Relaxed structures from a DFT study of these cases:
- Zn in place of one Ta atom 1.3 Å below the Al-terminated Al3Ta(110) surface
- Zn in place of one Ta atom 4.0 Å below the Al-terminated Al3Ta(110) surface

They can include metastable forms, forms that only their symmetry keeps from distorting, and reference structures, such as a clean host or a free molecule. Many lattices were held, and may come from another functional. Learned potentials proposed many of the starting structures, and made any amorphous part.

A slab (42 Al, 11 Ta and 1 Zn atoms), relaxed in rev-vdW-DF2 with the first 18 atoms held:
54
Lattice="8.5481 0 0 -4.2741 8.1571 0 0 0 24.4" pbc="T T F"
Al 2.137 1.359 5.5
Al 6.411 1.359 5.5
Al -2.137 4.079 5.5
Al 2.137 4.079 5.5
Al -2.137 6.798 5.5
Al 2.137 6.798 5.5
Ta 0 0 6.859
Al 4.274 0 6.859
Al 0 2.719 6.859
Ta 4.274 2.719 6.859
Ta 0 5.438 6.859
Al 4.274 5.438 6.859
Al 2.137 1.359 8.219
Al 6.411 1.359 8.219
Al -2.137 4.079 8.219
Al 2.137 4.079 8.219
Al -2.137 6.798 8.219
Al 2.137 6.798 8.219
Ta 4.274 0.008 9.597
Ta 0 2.711 9.597
Al 4.274 2.727 9.581
Al 0 5.438 9.597
Ta 4.274 5.438 9.624
Al 4.274 8.149 9.581
Al 2.137 1.359 10.935
Al 6.411 1.359 10.935
Al 2.147 4.085 10.948
Al 6.401 4.085 10.948
Al -2.147 6.791 10.948
Al 2.147 6.791 10.948
Al 4.274 0.006 12.299
Al 0 2.713 12.299
Ta 4.274 2.732 12.285
Ta 0 5.438 12.327
Ta 4.274 8.144 12.286
Al 4.274 5.438 12.497
Al 2.137 1.36 13.614
Al 6.411 1.36 13.615
Al 2.143 4.059 13.666
Al 6.404 4.058 13.666
Al -2.144 6.818 13.665
Al 2.143 6.819 13.666
Ta 4.274 0.01 14.984
Ta 0 2.709 14.984
Al 4.274 2.832 15.175
Al 0.001 5.438 15.158
Al 4.275 8.044 15.176
Al 2.137 1.359 16.237
Al 6.411 1.359 16.237
Zn 4.274 5.438 16.221
Al -2.013 4.07 16.426
Al 2.014 4.069 16.428
Al -2.013 6.806 16.427
Al 2.013 6.807 16.429

A slab (42 Al, 11 Ta and 1 Zn atoms), relaxed in rev-vdW-DF2 with the first 18 atoms held:
54
Lattice="8.5481 0 0 -4.2741 8.1571 0 0 0 24.4" pbc="T T F"
Al 2.137 1.359 5.5
Al 6.411 1.359 5.5
Al -2.137 4.079 5.5
Al 2.137 4.079 5.5
Al -2.137 6.798 5.5
Al 2.137 6.798 5.5
Ta 0 0 6.859
Al 4.274 0 6.859
Al 0 2.719 6.859
Ta 4.274 2.719 6.859
Ta 0 5.438 6.859
Al 4.274 5.438 6.859
Al 2.137 1.359 8.219
Al 6.411 1.359 8.219
Al -2.137 4.079 8.219
Al 2.137 4.079 8.219
Al -2.137 6.798 8.219
Al 2.137 6.798 8.219
Ta 4.274 0 9.643
Ta 0 2.707 9.617
Al 4.274 2.722 9.584
Al -0.001 5.435 9.584
Ta 4.274 5.45 9.617
Al 0 0 9.681
Al 2.127 1.379 10.935
Al 6.421 1.379 10.935
Al -2.147 6.779 10.935
Al 2.147 6.779 10.935
Al -2.137 4.079 10.951
Al 2.137 4.079 10.951
Al 4.274 0 12.33
Al 0 2.677 12.324
Ta 4.274 2.696 12.308
Ta 0 5.461 12.308
Al 4.274 5.482 12.324
Zn 0 0.001 13.016
Al 2.178 1.391 13.708
Al 6.37 1.391 13.708
Al -2.137 4.079 13.654
Al 2.137 4.079 13.654
Al -2.096 6.767 13.708
Al 2.096 6.767 13.708
Ta 4.274 0.001 15.01
Ta 0 2.69 15.039
Ta 4.274 5.468 15.039
Al 4.274 2.754 15.246
Al 0 5.404 15.247
Al 0 0.001 15.7
Al 2.185 1.374 16.345
Al 6.363 1.374 16.345
Al -2.137 4.079 16.304
Al 2.137 4.079 16.304
Al -2.089 6.784 16.345
Al 2.09 6.784 16.345
